Relaxed surfaces of ThPd2Si2 (I4/mmm)

Miller indices refer to the conventional cell with roughly a = 4.2 Å, c = 9.8 Å. A slab's termination, or an adsorbate's site, needn't be the most stable one. Unless it was free, the lattice is the bulk crystal's, which may come from another functional.

A (112) slab (6 Pd, 6 Si and 3 Th atoms), relaxed in RPBE:
15
Lattice="5.8912 0 0 0 6.0206 0 0 0 22.0141" pbc="T T F"
Si 3.384 0 7.817
Pd 1.501 1.454 8.509
Pd 1.501 4.566 8.509
Th 4.409 3.01 8.561
Si 5.407 0 8.992
Si 1.8 3.01 10.379
Th 2.815 0 11.007
Pd 5.76 1.51 11.007
Pd 5.76 4.511 11.007
Si 3.83 3.01 11.635
Si 0.222 0 13.022
Pd 4.128 1.454 13.506
Th 1.22 3.01 13.453
Pd 4.128 4.566 13.506
Si 2.246 0 14.197

A (112) slab with CO added as an adsorbate (1 C, 1 O, 6 Pd, 6 Si and 3 Th atoms), relaxed in RPBE with the first 9 atoms held:
17
Lattice="5.8912 0 0 0 6.0206 0 0 0 22.0141" pbc="T T F"
Si 3.384 0 6.567
Pd 1.501 1.454 7.259
Th 4.409 3.01 7.311
Pd 1.501 4.566 7.259
Si 5.407 0 7.742
Si 1.8 3.01 9.129
Th 2.815 0 9.757
Pd 5.76 1.51 9.757
Pd 5.76 4.511 9.757
Si 3.835 2.959 10.382
Si 0.227 0.012 11.736
Th 1.26 3.017 12.204
Pd 4.158 4.588 12.194
Pd 4.197 1.569 12.573
Si 2.259 5.984 12.879
C 4.675 2.246 14.328
O 4.787 2.496 15.456

A (112) slab with CO added as an adsorbate (1 C, 1 O, 6 Pd, 6 Si and 3 Th atoms), relaxed in RPBE with the first 9 atoms held:
17
Lattice="5.8912 0 0 0 6.0206 0 0 0 22.0141" pbc="T T F"
Si 3.384 0 6.567
Pd 1.501 1.454 7.259
Th 4.409 3.01 7.311
Pd 1.501 4.566 7.259
Si 5.407 0 7.742
Si 1.8 3.01 9.129
Th 2.815 0 9.757
Pd 5.76 1.51 9.757
Pd 5.76 4.511 9.757
Si 3.84 3.01 10.341
Si 0.266 0 11.775
Th 1.327 3.01 12.216
Pd 4.255 1.581 12.428
Pd 4.255 4.44 12.428
Si 2.363 0 12.85
C 4.659 3.01 13.921
O 4.721 3.01 15.098
